Relaxed structures: Fm-3m TbTe(100) on Pm-3m ScAl3(100)

8 cells of TbTe(100) on 9 of ScAl3(100), with [010] along [010]; the film is strained by −0.4% and −0.4% in the plane and +0.3% along its normal. The learned potential PET-MAD placed the film on the substrate, for up to three pairs of terminations. DFT then relaxed up to 6 Å on each side of the interface, with the rest of the substrate held and the rest of the film rigid, and the same atoms of each slab alone.

The interface (81 Al, 27 Sc, 32 Tb and 32 Te atoms), relaxed in r2SCAN+rVV10:
172
Lattice="12.2383 0 0 0 12.2383 0 0 0 38.4" pbc="T T F"
Sc 0 0.003 7.504
Sc 4.079 0.003 7.504
Sc 8.159 0.003 7.504
Al 2.039 2.045 7.482
Al 6.119 2.045 7.482
Al 10.198 2.045 7.482
Sc 0 4.083 7.504
Sc 4.079 4.083 7.504
Sc 8.159 4.083 7.504
Al 2.039 6.124 7.482
Al 6.119 6.124 7.482
Al 10.198 6.124 7.482
Sc 0 8.162 7.504
Sc 4.079 8.162 7.504
Sc 8.159 8.162 7.504
Al 2.039 10.204 7.482
Al 6.119 10.204 7.482
Al 10.198 10.204 7.482
Al 2.042 0.006 9.511
Al 6.121 0.006 9.511
Al 10.2 0.006 9.511
Al 0 2.043 9.511
Al 4.08 2.043 9.511
Al 8.159 2.043 9.511
Al 2.042 4.086 9.511
Al 6.121 4.086 9.511
Al 10.2 4.086 9.511
Al 0 6.122 9.511
Al 4.08 6.122 9.511
Al 8.159 6.122 9.511
Al 2.042 8.165 9.511
Al 6.121 8.165 9.511
Al 10.2 8.165 9.511
Al 0 10.202 9.511
Al 4.08 10.202 9.511
Al 8.159 10.202 9.511
Sc 0 0.001 11.585
Sc 4.079 0.001 11.585
Sc 8.159 0.001 11.585
Al 2.041 2.042 11.578
Al 6.12 2.042 11.578
Al 10.2 2.042 11.578
Sc 0 4.08 11.585
Sc 4.079 4.08 11.585
Sc 8.159 4.08 11.585
Al 2.041 6.121 11.578
Al 6.12 6.121 11.578
Al 10.2 6.121 11.578
Sc 0 8.16 11.585
Sc 4.079 8.16 11.585
Sc 8.159 8.16 11.585
Al 2.041 10.201 11.578
Al 6.12 10.201 11.578
Al 10.2 10.201 11.578
Al 2.029 -0.001 13.605
Al 6.128 0.005 13.618
Al 10.213 0.003 13.63
Al 12.237 2.027 13.624
Al 4.083 2.052 13.621
Al 8.167 2.053 13.649
Al 2.049 4.073 13.627
Al 10.185 4.076 13.648
Al 12.232 6.116 13.623
Al 2.05 8.166 13.617
Al 10.186 8.157 13.633
Al 0.003 10.211 13.611
Al 4.078 10.188 13.613
Al 8.166 10.19 13.635
Al 6.126 4.088 13.67
Al 4.091 6.12 13.659
Al 8.153 6.114 13.672
Al 6.121 8.148 13.659
Sc 0.013 4.032 15.617
Sc 0.016 8.199 15.599
Sc 0.011 12.232 15.65
Sc 4.05 12.229 15.586
Sc 8.208 12.232 15.622
Al 2.039 2.035 15.723
Al 6.131 2.038 15.718
Sc 4.067 4.09 15.696
Al 2.038 6.115 15.719
Al 10.197 6.113 15.729
Sc 4.071 8.163 15.684
Sc 8.141 8.172 15.717
Al 2.037 10.203 15.71
Al 6.13 10.201 15.71
Al 10.205 10.203 15.749
Al 10.212 2.026 15.782
Sc 8.157 4.067 15.768
Al 6.105 6.123 15.821
Al 12.236 6.138 17.56
Al 6.095 12.235 17.555
Al 2.095 0.019 17.727
Al 4.143 1.919 17.67
Al 10.316 8.102 17.715
Al 4.153 10.316 17.701
Al 10.235 0.008 17.843
Al 12.218 2.023 17.828
Al 1.941 4.148 17.831
Al 10.365 4.137 17.828
Al 1.932 8.073 17.761
Al 12.204 10.164 17.776
Al 8.113 1.871 17.88
Al 6.045 4.125 17.919
Al 4.101 6.144 17.928
Al 8.102 6.16 17.883
Al 6.069 8.115 17.924
Al 8.125 10.307 17.862
Tb 3.53 8.869 20.223
Tb 0.34 12.076 20.192
Tb 3.454 2.995 20.312
Tb 9.594 2.806 20.413
Tb 0.384 5.868 20.444
Tb 9.523 9.055 20.397
Tb 6.638 12.068 20.42
Tb 6.406 5.978 20.472
Te 0.41 8.988 21.207
Te 3.478 12.053 21.17
Te 0.416 2.821 21.277
Te 6.508 2.886 21.271
Te 9.543 5.935 21.257
Te 3.4 5.952 21.326
Te 6.495 9.024 21.293
Te 9.646 12.044 21.323
Tb 0.399 8.981 24.248
Tb 3.47 12.049 24.215
Tb 0.401 2.865 24.297
Tb 6.523 2.871 24.287
Tb 3.461 5.929 24.333
Tb 9.577 5.926 24.273
Tb 6.52 8.987 24.309
Tb 9.587 12.046 24.326
Te 3.462 2.866 24.4
Te 9.581 2.868 24.381
Te 0.398 5.925 24.352
Te 6.519 5.929 24.374
Te 3.458 8.992 24.422
Te 9.581 8.986 24.378
Te 0.412 12.041 24.428
Te 6.524 12.049 24.361
Te 0.402 2.869 27.301
Te 6.521 2.869 27.301
Te 3.461 5.929 27.301
Te 9.581 5.929 27.301
Te 0.402 8.988 27.301
Te 6.521 8.988 27.301
Te 3.461 12.048 27.301
Te 9.581 12.048 27.301
Tb 3.462 2.867 27.797
Tb 9.581 2.867 27.797
Tb 0.402 5.927 27.797
Tb 6.521 5.927 27.797
Tb 3.462 8.987 27.797
Tb 9.581 8.987 27.797
Tb 0.402 12.046 27.797
Tb 6.521 12.046 27.797
Tb 0.397 2.875 30.246
Tb 6.516 2.875 30.246
Tb 3.457 5.934 30.246
Tb 9.576 5.934 30.246
Tb 0.397 8.994 30.246
Tb 6.516 8.994 30.246
Tb 3.457 12.054 30.246
Tb 9.576 12.054 30.246
Te 3.457 2.874 30.902
Te 9.576 2.874 30.902
Te 0.397 5.934 30.902
Te 6.516 5.934 30.902
Te 3.457 8.994 30.902
Te 9.576 8.994 30.902
Te 0.397 12.053 30.902
Te 6.516 12.053 30.902

The strained slab of Fm-3m TbTe(100) alone (32 Tb and 32 Te atoms), relaxed in r2SCAN+rVV10:
64
Lattice="12.2383 0 0 0 12.2383 0 0 0 23.04" pbc="T T F"
Te 0.414 2.86 6.463
Te 6.534 2.859 6.468
Te 3.477 5.925 6.465
Te 9.596 5.924 6.465
Te 0.415 8.979 6.468
Te 6.534 8.979 6.465
Te 3.477 12.044 6.466
Te 9.596 12.043 6.468
Tb 3.473 2.866 7.2
Tb 9.594 2.865 7.2
Tb 0.418 5.918 7.2
Tb 6.537 5.919 7.2
Tb 3.474 8.984 7.2
Tb 9.593 8.982 7.2
Tb 0.418 12.039 7.2
Tb 6.536 12.037 7.199
Tb 0.42 2.865 9.578
Tb 6.539 2.866 9.582
Tb 3.475 5.917 9.58
Tb 9.595 5.918 9.579
Tb 0.42 8.983 9.582
Tb 6.539 8.984 9.58
Tb 3.476 12.037 9.58
Tb 9.595 12.038 9.582
Te 3.479 2.858 10.218
Te 9.599 2.859 10.218
Te 0.416 5.923 10.218
Te 6.535 5.924 10.218
Te 3.479 8.977 10.218
Te 9.598 8.978 10.218
Te 0.416 12.043 10.218
Te 6.535 12.043 10.217
Te 0.419 2.861 12.911
Te 6.538 2.861 12.911
Te 3.478 5.92 12.911
Te 9.598 5.92 12.911
Te 0.419 8.98 12.911
Te 6.538 8.98 12.911
Te 3.478 12.04 12.911
Te 9.598 12.04 12.911
Tb 3.479 2.859 13.408
Tb 9.598 2.859 13.408
Tb 0.419 5.919 13.408
Tb 6.538 5.919 13.408
Tb 3.479 8.978 13.408
Tb 9.598 8.978 13.408
Tb 0.419 12.038 13.408
Tb 6.538 12.038 13.408
Tb 0.414 2.866 15.857
Tb 6.533 2.866 15.857
Tb 3.474 5.926 15.857
Tb 9.593 5.926 15.857
Tb 0.414 8.986 15.857
Tb 6.533 8.986 15.857
Tb 3.474 12.045 15.857
Tb 9.593 12.045 15.857
Te 3.474 2.866 16.513
Te 9.593 2.866 16.513
Te 0.414 5.926 16.513
Te 6.533 5.926 16.513
Te 3.474 8.985 16.513
Te 9.593 8.985 16.513
Te 0.414 12.045 16.513
Te 6.533 12.045 16.513

The interface (81 Al, 27 Sc, 32 Tb and 32 Te atoms), relaxed in r2SCAN+rVV10:
172
Lattice="12.2383 0 0 0 12.2383 0 0 0 35.84" pbc="T T F"
Al 2.038 0.002 6.573
Al 6.117 0.002 6.573
Al 10.197 0.002 6.573
Al 0.001 2.037 6.574
Al 4.08 2.037 6.574
Al 8.159 2.037 6.574
Al 2.038 4.082 6.573
Al 6.117 4.082 6.573
Al 10.197 4.082 6.573
Al 0.001 6.117 6.574
Al 4.08 6.117 6.574
Al 8.159 6.117 6.574
Al 2.038 8.161 6.573
Al 6.117 8.161 6.573
Al 10.197 8.161 6.573
Al 0.001 10.196 6.574
Al 4.08 10.196 6.574
Al 8.159 10.196 6.574
Al 2.039 2.041 8.615
Al 6.118 2.041 8.615
Al 10.198 2.041 8.615
Al 2.039 6.12 8.615
Al 6.118 6.12 8.615
Al 10.198 6.12 8.615
Al 2.039 10.2 8.615
Al 6.118 10.2 8.615
Al 10.198 10.2 8.615
Sc 4.077 -0.001 8.674
Sc 8.157 -0.001 8.674
Sc 12.236 -0.001 8.674
Sc 4.077 4.078 8.674
Sc 8.157 4.078 8.674
Sc 12.236 4.078 8.674
Sc 4.077 8.158 8.674
Sc 8.157 8.158 8.674
Sc 12.236 8.158 8.674
Al 2.04 0.001 10.704
Al 6.12 0.001 10.704
Al 10.199 0.001 10.704
Al 4.077 2.039 10.703
Al 8.157 2.039 10.703
Al 12.236 2.039 10.703
Al 2.04 4.08 10.704
Al 6.12 4.08 10.704
Al 10.199 4.08 10.704
Al 4.077 6.118 10.703
Al 8.157 6.118 10.703
Al 12.236 6.118 10.703
Al 2.04 8.159 10.704
Al 6.12 8.159 10.704
Al 10.199 8.159 10.704
Al 4.077 10.198 10.703
Al 8.157 10.198 10.703
Al 12.236 10.198 10.703
Al 2.03 2.048 12.747
Al 10.191 2.037 12.746
Sc 4.08 4.077 12.745
Sc 12.229 4.088 12.743
Al 2.042 6.126 12.747
Sc 4.083 8.17 12.743
Sc 0.003 12.236 12.745
Sc 8.147 12.234 12.743
Sc 4.077 0.002 12.789
Al 6.125 2.039 12.755
Sc 8.16 4.088 12.759
Al 6.112 6.127 12.757
Al 10.195 6.121 12.768
Sc 8.153 8.164 12.784
Sc 12.23 8.157 12.761
Al 2.041 10.192 12.755
Al 6.115 10.201 12.762
Al 10.19 10.205 12.757
Al 2.018 0.005 14.815
Al 10.189 0.01 14.76
Al 8.155 2.04 14.804
Al 4.074 2.062 14.812
Al 12.22 2.067 14.801
Al 2.011 4.097 14.803
Al 6.129 4.079 14.819
Al 10.206 4.075 14.833
Al 0.003 6.111 14.833
Al 4.071 6.13 14.762
Al 8.147 6.117 14.839
Al 2.041 8.164 14.805
Al 10.2 8.17 14.836
Al 0.002 10.191 14.82
Al 6.106 8.194 14.852
Al 4.083 10.2 14.858
Al 8.123 10.211 14.852
Al 6.118 12.234 14.857
Al 10.189 1.931 16.721
Al 1.94 2.137 16.691
Al 6.204 2.081 16.744
Al 2.147 6.129 16.723
Al 5.996 6.118 16.726
Al 10.214 6.101 16.686
Al 10.202 10.325 16.721
Sc 0.035 0.013 16.815
Sc 3.976 0.112 16.847
Sc 4.067 4.044 16.811
Al 2.002 10.117 16.751
Sc 8.145 0.015 16.896
Sc 8.195 4.125 16.918
Sc 8.213 8.111 16.906
Sc 12.189 8.125 16.91
Sc 4.065 8.172 16.899
Al 6.101 10.214 16.878
Sc 12.189 4.127 17.006
Te 7.362 5.857 19.446
Te 10.424 8.938 19.428
Te 4.31 2.637 19.485
Te 1.098 5.834 19.548
Te 1.41 11.984 19.499
Te 10.456 2.965 19.554
Tb 4.242 5.733 19.701
Te 4.285 8.737 19.734
Te 7.551 11.999 19.728
Tb 10.558 12.057 19.7
Tb 1.313 2.743 19.832
Tb 7.315 2.748 19.841
Tb 10.331 5.973 19.829
Tb 1.299 8.978 19.846
Tb 7.276 9.006 19.922
Tb 4.547 11.735 19.996
Tb 4.309 2.798 22.529
Tb 7.365 5.86 22.512
Tb 10.438 8.931 22.501
Tb 1.256 11.993 22.537
Tb 10.449 2.845 22.585
Tb 1.212 5.852 22.58
Tb 4.331 8.941 22.688
Tb 7.355 11.971 22.685
Te 4.299 5.854 22.897
Te 10.441 11.997 22.897
Te 1.262 2.801 22.972
Te 7.372 2.816 22.97
Te 10.406 5.892 22.975
Te 1.243 8.927 22.972
Te 7.402 8.9 23.007
Te 4.285 12.012 23.04
Te 4.313 2.805 25.737
Te 10.432 2.805 25.737
Te 1.254 5.865 25.737
Te 7.373 5.865 25.737
Te 4.313 8.924 25.737
Te 10.432 8.924 25.737
Te 1.254 11.984 25.737
Te 7.373 11.984 25.737
Tb 1.254 2.803 26.233
Tb 7.373 2.803 26.233
Tb 4.314 5.863 26.233
Tb 10.433 5.863 26.233
Tb 1.254 8.922 26.233
Tb 7.373 8.922 26.233
Tb 4.314 11.982 26.233
Tb 10.433 11.982 26.233
Tb 4.309 2.811 28.683
Tb 10.428 2.811 28.683
Tb 1.249 5.87 28.683
Tb 7.368 5.87 28.683
Tb 4.309 8.93 28.683
Tb 10.428 8.93 28.683
Tb 1.249 11.989 28.683
Tb 7.368 11.989 28.683
Te 1.249 2.81 29.339
Te 7.368 2.81 29.339
Te 4.309 5.87 29.339
Te 10.428 5.87 29.339
Te 1.249 8.929 29.339
Te 7.368 8.929 29.339
Te 4.309 11.989 29.339
Te 10.428 11.989 29.339
